Relaxed structures from a DFT study of the reaction B2H6 → H* + B2H5* (dissociative adsorption) on bare Cu(111)

They can include metastable forms and reference structures, such as a clean host or a free molecule. Learned potentials proposed many of the starting structures, and made any amorphous part.

A slab (B2Cu64H6), relaxed in r2SCAN+rVV10 with the first 32 atoms held:
72
Lattice="10.07 0 0 -5.035 8.7209 0 0 0 22.5" pbc="T T F"
Cu 0 1.454 6
Cu 2.518 1.454 6
Cu 5.035 1.454 6
Cu 7.553 1.454 6
Cu -1.259 3.634 6
Cu 1.259 3.634 6
Cu 3.776 3.634 6
Cu 6.294 3.634 6
Cu -2.517 5.814 6
Cu 0 5.814 6
Cu 2.517 5.814 6
Cu 5.035 5.814 6
Cu -3.776 7.994 6
Cu -1.259 7.994 6
Cu 1.259 7.994 6
Cu 3.776 7.994 6
Cu 1.259 0.727 8.056
Cu 3.776 0.727 8.056
Cu 6.294 0.727 8.056
Cu 8.811 0.727 8.056
Cu 0 2.907 8.056
Cu 2.517 2.907 8.056
Cu 5.035 2.907 8.056
Cu 7.552 2.907 8.056
Cu -1.259 5.087 8.056
Cu 1.259 5.087 8.056
Cu 3.776 5.087 8.056
Cu 6.294 5.087 8.056
Cu -2.518 7.267 8.056
Cu 0 7.267 8.056
Cu 2.518 7.267 8.056
Cu 5.035 7.267 8.056
Cu 2.51 0.005 10.099
Cu 5.029 0.004 10.095
Cu 10.06 0.004 10.095
Cu -1.266 2.194 10.11
Cu 1.252 2.185 10.098
Cu 3.767 2.185 10.098
Cu 6.285 2.194 10.11
Cu -0.016 4.361 10.115
Cu 2.51 4.366 10.094
Cu 5.034 4.362 10.116
Cu 7.545 4.359 10.126
Cu -1.262 6.547 10.091
Cu 1.253 6.543 10.093
Cu 3.766 6.543 10.093
Cu 6.282 6.547 10.092
Cu 2.509 8.718 10.086
Cu 0 1.448 12.127
Cu 5.016 1.449 12.127
Cu 7.543 1.43 12.101
Cu 2.508 1.459 12.137
Cu 1.259 3.638 12.134
Cu 3.758 3.638 12.134
Cu -0.005 5.829 12.125
Cu 2.508 5.819 12.133
Cu 5.02 5.83 12.126
Cu -2.527 5.859 12.103
Cu -3.789 8.006 12.136
Cu -1.266 8.006 12.137
Cu 1.249 7.995 12.133
Cu 3.766 7.995 12.132
Cu -1.257 3.634 12.193
Cu 6.272 3.635 12.191
H -1.458 3.76 14.138
H 6.485 3.779 14.141
B 7.545 3.324 14.517
H 7.533 2.017 14.56
H 7.551 3.52 15.84
B 7.536 2.211 15.876
H 6.487 1.845 16.294
H 8.579 1.823 16.291

A slab (B2Cu64H6), relaxed in r2SCAN+rVV10 with the first 32 atoms held:
72
Lattice="10.07 0 0 -5.035 8.7209 0 0 0 22.5" pbc="T T F"
Cu 0 1.454 6
Cu 2.518 1.454 6
Cu 5.035 1.454 6
Cu 7.553 1.454 6
Cu -1.259 3.634 6
Cu 1.259 3.634 6
Cu 3.776 3.634 6
Cu 6.294 3.634 6
Cu -2.517 5.814 6
Cu 0 5.814 6
Cu 2.517 5.814 6
Cu 5.035 5.814 6
Cu -3.776 7.994 6
Cu -1.259 7.994 6
Cu 1.259 7.994 6
Cu 3.776 7.994 6
Cu 1.259 0.727 8.056
Cu 3.776 0.727 8.056
Cu 6.294 0.727 8.056
Cu 8.811 0.727 8.056
Cu 0 2.907 8.056
Cu 2.517 2.907 8.056
Cu 5.035 2.907 8.056
Cu 7.552 2.907 8.056
Cu -1.259 5.087 8.056
Cu 1.259 5.087 8.056
Cu 3.776 5.087 8.056
Cu 6.294 5.087 8.056
Cu -2.518 7.267 8.056
Cu 0 7.267 8.056
Cu 2.518 7.267 8.056
Cu 5.035 7.267 8.056
Cu 2.511 0.004 10.096
Cu 5.029 0.004 10.095
Cu 7.544 0.004 10.095
Cu 10.061 0.006 10.099
Cu 1.251 2.185 10.1
Cu 3.768 2.18 10.091
Cu 6.286 2.189 10.108
Cu 8.804 2.184 10.099
Cu -0.008 4.367 10.096
Cu 2.505 4.367 10.091
Cu 5.032 4.369 10.121
Cu 7.54 4.362 10.109
Cu -1.263 6.548 10.09
Cu 1.251 6.548 10.095
Cu 3.773 6.543 10.111
Cu 6.28 6.543 10.11
Cu -0.009 1.46 12.138
Cu 2.506 1.458 12.137
Cu 5.021 1.453 12.129
Cu 7.547 1.455 12.134
Cu -1.259 3.637 12.131
Cu 1.246 3.639 12.136
Cu 3.747 3.628 12.106
Cu -2.507 5.831 12.112
Cu -0.007 5.821 12.134
Cu 2.498 5.819 12.128
Cu -3.784 8.01 12.13
Cu -1.266 8.002 12.134
Cu 1.249 8.001 12.134
Cu 3.764 8.007 12.134
Cu 6.289 3.631 12.173
Cu 5.02 5.828 12.181
H 5.181 5.703 14.307
H 6.265 3.908 14.351
H 4.215 3.899 14.638
B 5.334 4.578 14.712
B 4.268 3.967 15.963
H 5.387 4.648 16.04
H 3.371 4.654 16.327
H 4.454 2.869 16.375

A slab (B2Cu64H6), relaxed in r2SCAN+rVV10 with the first 32 atoms held:
72
Lattice="10.07 0 0 -5.035 8.7209 0 0 0 22.5" pbc="T T F"
Cu 0 1.454 6
Cu 2.518 1.454 6
Cu 5.035 1.454 6
Cu 7.552 1.454 6
Cu -1.259 3.634 6
Cu 1.259 3.634 6
Cu 3.776 3.634 6
Cu 6.294 3.634 6
Cu -2.518 5.814 6
Cu 0 5.814 6
Cu 2.518 5.814 6
Cu 5.035 5.814 6
Cu -3.776 7.994 6
Cu -1.259 7.994 6
Cu 1.259 7.994 6
Cu 3.776 7.994 6
Cu 1.259 0.727 8.056
Cu 3.776 0.727 8.056
Cu 6.294 0.727 8.056
Cu 8.811 0.727 8.056
Cu 0 2.907 8.056
Cu 2.518 2.907 8.056
Cu 5.035 2.907 8.056
Cu 7.552 2.907 8.056
Cu -1.259 5.087 8.056
Cu 1.259 5.087 8.056
Cu 3.776 5.087 8.056
Cu 6.294 5.087 8.056
Cu -2.518 7.267 8.056
Cu 0 7.267 8.056
Cu 2.518 7.267 8.056
Cu 5.035 7.267 8.056
Cu 2.511 0.003 10.1
Cu 5.028 0 10.095
Cu 7.544 0.001 10.095
Cu 10.062 0.003 10.099
Cu 1.251 2.184 10.1
Cu 3.768 2.183 10.1
Cu 6.287 2.19 10.116
Cu 8.804 2.183 10.099
Cu -0.006 4.365 10.096
Cu 2.509 4.365 10.097
Cu 5.034 4.357 10.117
Cu 7.538 4.359 10.118
Cu -1.264 6.545 10.095
Cu 1.251 6.543 10.098
Cu 3.765 6.545 10.092
Cu 6.287 6.546 10.095
Cu 5.017 1.444 12.123
Cu 7.552 1.446 12.126
Cu -0.007 1.456 12.138
Cu 2.505 1.456 12.137
Cu -1.254 3.636 12.128
Cu 1.249 3.638 12.137
Cu 3.753 3.637 12.131
Cu -2.521 5.832 12.124
Cu -0.008 5.818 12.135
Cu 2.507 5.82 12.136
Cu 5.019 5.832 12.115
Cu -3.786 8.001 12.137
Cu -1.268 7.998 12.138
Cu 1.25 7.996 12.134
Cu 3.767 7.997 12.137
Cu 6.284 3.636 12.208
H 6.447 3.451 14.144
H 5.679 5.312 14.673
B 5.716 4.028 14.925
H 4.62 3.621 15.136
H -2.556 5.713 15.482
B 6.409 5.39 15.776
H 6.382 4.106 16.064
H 5.763 5.97 16.586

A slab (B2Cu64H6), relaxed in r2SCAN+rVV10 with the first 32 atoms held:
72
Lattice="10.07 0 0 -5.035 8.7209 0 0 0 22.5" pbc="T T F"
Cu 0 1.454 6
Cu 2.518 1.454 6
Cu 5.035 1.454 6
Cu 7.553 1.454 6
Cu -1.259 3.634 6
Cu 1.259 3.634 6
Cu 3.776 3.634 6
Cu 6.294 3.634 6
Cu -2.517 5.814 6
Cu 0 5.814 6
Cu 2.517 5.814 6
Cu 5.035 5.814 6
Cu -3.776 7.994 6
Cu -1.259 7.994 6
Cu 1.259 7.994 6
Cu 3.776 7.994 6
Cu 1.259 0.727 8.056
Cu 3.776 0.727 8.056
Cu 6.294 0.727 8.056
Cu 8.811 0.727 8.056
Cu 0 2.907 8.056
Cu 2.517 2.907 8.056
Cu 5.035 2.907 8.056
Cu 7.552 2.907 8.056
Cu -1.259 5.087 8.056
Cu 1.259 5.087 8.056
Cu 3.776 5.087 8.056
Cu 6.294 5.087 8.056
Cu -2.518 7.267 8.056
Cu 0 7.267 8.056
Cu 2.518 7.267 8.056
Cu 5.035 7.267 8.056
Cu 2.513 0.007 10.099
Cu 5.025 0.001 10.079
Cu 7.54 0.011 10.103
Cu 10.061 0.006 10.095
Cu 1.253 2.19 10.092
Cu 3.787 2.173 10.114
Cu 6.291 2.199 10.133
Cu 8.784 2.172 10.128
Cu -0.002 4.367 10.089
Cu 2.51 4.367 10.091
Cu 5.024 4.363 10.087
Cu 7.547 4.363 10.091
Cu -1.281 6.535 10.12
Cu 3.785 6.532 10.112
Cu 6.285 6.546 10.095
Cu 1.251 6.566 10.107
Cu 0.009 1.462 12.124
Cu 2.507 1.461 12.131
Cu -1.241 3.649 12.111
Cu 1.255 3.645 12.132
Cu 3.751 3.63 12.116
Cu -0.009 5.821 12.124
Cu 2.505 5.826 12.121
Cu -3.787 8.018 12.127
Cu -1.291 7.99 12.123
Cu 3.782 7.986 12.108
Cu 5.027 1.437 12.18
Cu 7.561 1.47 12.23
Cu 6.276 3.665 12.165
Cu -2.53 5.82 12.19
Cu 5.022 5.82 12.187
Cu 1.23 8.016 12.174
H 6.276 5.096 13.127
B 6.339 0.776 13.811
H 7.399 1.368 14.06
H 5.387 1.361 14.525
H 1.316 8.372 14.516
B 5.632 0.367 15.378
H -0.44 8.505 15.439
H 6.244 0.707 16.338

A slab (B2Cu64H6), relaxed in r2SCAN+rVV10 with the first 32 atoms held:
72
Lattice="10.07 0 0 -5.035 8.7209 0 0 0 22.5" pbc="T T F"
Cu 0 1.454 6
Cu 2.518 1.454 6
Cu 5.035 1.454 6
Cu 7.553 1.454 6
Cu -1.259 3.634 6
Cu 1.259 3.634 6
Cu 3.776 3.634 6
Cu 6.294 3.634 6
Cu -2.517 5.814 6
Cu 0 5.814 6
Cu 2.517 5.814 6
Cu 5.035 5.814 6
Cu -3.776 7.994 6
Cu -1.259 7.994 6
Cu 1.259 7.994 6
Cu 3.776 7.994 6
Cu 1.259 0.727 8.056
Cu 3.776 0.727 8.056
Cu 6.294 0.727 8.056
Cu 8.811 0.727 8.056
Cu 0 2.907 8.056
Cu 2.517 2.907 8.056
Cu 5.035 2.907 8.056
Cu 7.552 2.907 8.056
Cu -1.259 5.087 8.056
Cu 1.259 5.087 8.056
Cu 3.776 5.087 8.056
Cu 6.294 5.087 8.056
Cu -2.518 7.267 8.056
Cu 0 7.267 8.056
Cu 2.518 7.267 8.056
Cu 5.035 7.267 8.056
Cu 2.512 0.004 10.095
Cu 5.04 0 10.104
Cu 7.546 0.022 10.088
Cu 10.051 0 10.11
Cu 1.251 2.188 10.095
Cu 3.769 2.187 10.093
Cu 6.298 2.184 10.129
Cu 8.802 2.173 10.098
Cu -0.023 4.354 10.109
Cu 2.509 4.371 10.085
Cu 5.047 4.351 10.124
Cu 7.541 4.362 10.106
Cu -1.263 6.544 10.09
Cu 6.285 6.544 10.095
Cu 1.254 6.555 10.103
Cu 3.761 6.553 10.098
Cu 0.031 1.459 12.121
Cu 2.509 1.457 12.133
Cu 4.99 1.457 12.113
Cu 1.249 3.641 12.125
Cu 3.748 3.642 12.121
Cu -2.522 5.844 12.112
Cu -0.012 5.82 12.121
Cu 2.502 5.801 12.126
Cu 5.016 5.838 12.115
Cu -3.784 7.999 12.131
Cu -1.264 7.998 12.129
Cu -1.274 3.617 12.175
Cu 6.266 3.651 12.23
Cu 1.254 8.008 12.171
Cu 3.764 8 12.171
Cu 7.565 1.472 12.253
H 2.512 8.675 13.123
B 7.503 3.075 13.838
H 6.421 3.636 14.06
H -1.641 3.731 14.525
H 7.526 1.985 14.595
B 8.238 2.754 15.408
H -0.775 2.211 15.475
H 7.627 3.107 16.365

A slab (B2Cu64H6), relaxed in r2SCAN+rVV10 with the first 32 atoms held:
72
Lattice="10.07 0 0 -5.035 8.7209 0 0 0 22.5" pbc="T T F"
Cu 0 1.454 6
Cu 2.518 1.454 6
Cu 5.035 1.454 6
Cu 7.553 1.454 6
Cu -1.259 3.634 6
Cu 1.259 3.634 6
Cu 3.776 3.634 6
Cu 6.294 3.634 6
Cu -2.517 5.814 6
Cu 0 5.814 6
Cu 2.517 5.814 6
Cu 5.035 5.814 6
Cu -3.776 7.994 6
Cu -1.259 7.994 6
Cu 1.259 7.994 6
Cu 3.776 7.994 6
Cu 1.259 0.727 8.056
Cu 3.776 0.727 8.056
Cu 6.294 0.727 8.056
Cu 8.811 0.727 8.056
Cu 0 2.907 8.056
Cu 2.517 2.907 8.056
Cu 5.035 2.907 8.056
Cu 7.552 2.907 8.056
Cu -1.259 5.087 8.056
Cu 1.259 5.087 8.056
Cu 3.776 5.087 8.056
Cu 6.294 5.087 8.056
Cu -2.518 7.267 8.056
Cu 0 7.267 8.056
Cu 2.518 7.267 8.056
Cu 5.035 7.267 8.056
Cu 2.512 0.005 10.097
Cu 5.029 0.018 10.1
Cu 7.545 0.017 10.114
Cu 10.065 0.004 10.094
Cu 1.25 2.186 10.089
Cu 3.775 2.182 10.1
Cu 6.301 2.191 10.112
Cu 8.787 2.187 10.14
Cu -0.016 4.362 10.1
Cu 2.514 4.363 10.092
Cu 5.044 4.354 10.121
Cu 7.534 4.356 10.086
Cu -1.272 6.536 10.102
Cu 1.251 6.544 10.087
Cu 3.768 6.541 10.086
Cu 6.293 6.538 10.108
Cu 0.005 1.458 12.123
Cu 2.506 1.46 12.123
Cu 1.251 3.637 12.125
Cu 3.748 3.65 12.13
Cu 0.008 5.832 12.127
Cu 2.509 5.818 12.128
Cu 5.01 5.827 12.125
Cu -3.78 8 12.131
Cu -1.27 8.005 12.118
Cu 1.239 7.971 12.115
Cu 3.784 7.983 12.118
Cu 7.552 1.419 12.23
Cu 5.029 1.486 12.169
Cu -1.251 3.668 12.163
Cu -2.533 5.822 12.168
Cu 6.278 3.622 12.258
H -2.482 4.421 13.113
B 6.274 1.967 13.841
H 7.384 1.466 14.065
H 5.38 1.278 14.536
H 6.197 3.064 14.585
B 5.534 2.267 15.413
H 4.45 2.754 15.488
H 6.172 1.955 16.366

A slab (B2Cu64H6), relaxed in r2SCAN+rVV10 with the first 32 atoms held:
72
Lattice="10.07 0 0 -5.035 8.7209 0 0 0 22.5" pbc="T T F"
Cu 0 1.454 6
Cu 2.518 1.454 6
Cu 5.035 1.454 6
Cu 7.552 1.454 6
Cu -1.259 3.634 6
Cu 1.259 3.634 6
Cu 3.776 3.634 6
Cu 6.294 3.634 6
Cu -2.518 5.814 6
Cu 0 5.814 6
Cu 2.518 5.814 6
Cu 5.035 5.814 6
Cu -3.776 7.994 6
Cu -1.259 7.994 6
Cu 1.259 7.994 6
Cu 3.776 7.994 6
Cu 1.259 0.727 8.056
Cu 3.776 0.727 8.056
Cu 6.294 0.727 8.056
Cu 8.811 0.727 8.056
Cu 0 2.907 8.056
Cu 2.518 2.907 8.056
Cu 5.035 2.907 8.056
Cu 7.552 2.907 8.056
Cu -1.259 5.087 8.056
Cu 1.259 5.087 8.056
Cu 3.776 5.087 8.056
Cu 6.294 5.087 8.056
Cu -2.518 7.267 8.056
Cu 0 7.267 8.056
Cu 2.518 7.267 8.056
Cu 5.035 7.267 8.056
Cu 2.513 0.002 10.092
Cu 5.031 0.003 10.091
Cu 7.545 0.023 10.113
Cu 10.062 0.001 10.097
Cu 1.25 2.185 10.097
Cu 3.768 2.201 10.123
Cu 6.285 2.198 10.106
Cu 8.805 2.184 10.088
Cu 5.037 4.348 10.118
Cu -0.024 4.359 10.107
Cu 2.525 4.362 10.115
Cu 7.536 4.365 10.1
Cu -1.265 6.544 10.094
Cu 1.254 6.545 10.088
Cu 3.78 6.534 10.102
Cu 6.281 6.539 10.103
Cu 0.002 1.445 12.123
Cu 2.497 1.445 12.124
Cu 5.018 1.427 12.114
Cu 1.233 3.636 12.114
Cu -0.006 5.821 12.129
Cu 2.49 5.841 12.117
Cu -2.502 5.851 12.122
Cu -3.786 7.998 12.128
Cu -1.265 8 12.133
Cu 1.252 8.001 12.131
Cu 3.771 7.996 12.121
Cu 7.544 1.461 12.174
Cu -1.264 3.639 12.171
Cu 3.753 3.631 12.224
Cu 5.043 5.802 12.176
Cu 6.281 3.664 12.256
H 7.586 2.892 13.114
B 4.867 4.405 13.839
H 3.829 3.768 14.065
H 4.779 5.54 14.516
H 5.818 3.876 14.594
B 5.512 4.878 15.412
H 6.517 5.513 15.486
H 4.89 4.533 16.364
